Relaxed crystal structures

La2BiN (P4/nmm), relaxed in r2SCAN:
{"group": "P4/nmm", "origin": 2, "cell": {"a": 4.833, "c": 9.562}, "sites": [["La", "2a", 0.75, 0.25, 0], ["La", "2c", 0.25, 0.25, 0.3251], ["Bi", "2c", 0.25, 0.25, 0.6993], ["N", "2c", 0.25, 0.25, 0.0879]]}

Ce2BiN (P4/nmm), relaxed in r2SCAN:
{"group": "P4/nmm", "origin": 2, "cell": {"a": 4.734, "c": 9.395}, "sites": [["Ce", "2a", 0.75, 0.25, 0], ["Ce", "2c", 0.25, 0.25, 0.3254], ["Bi", "2c", 0.25, 0.25, 0.6992], ["N", "2c", 0.25, 0.25, 0.0871]]}
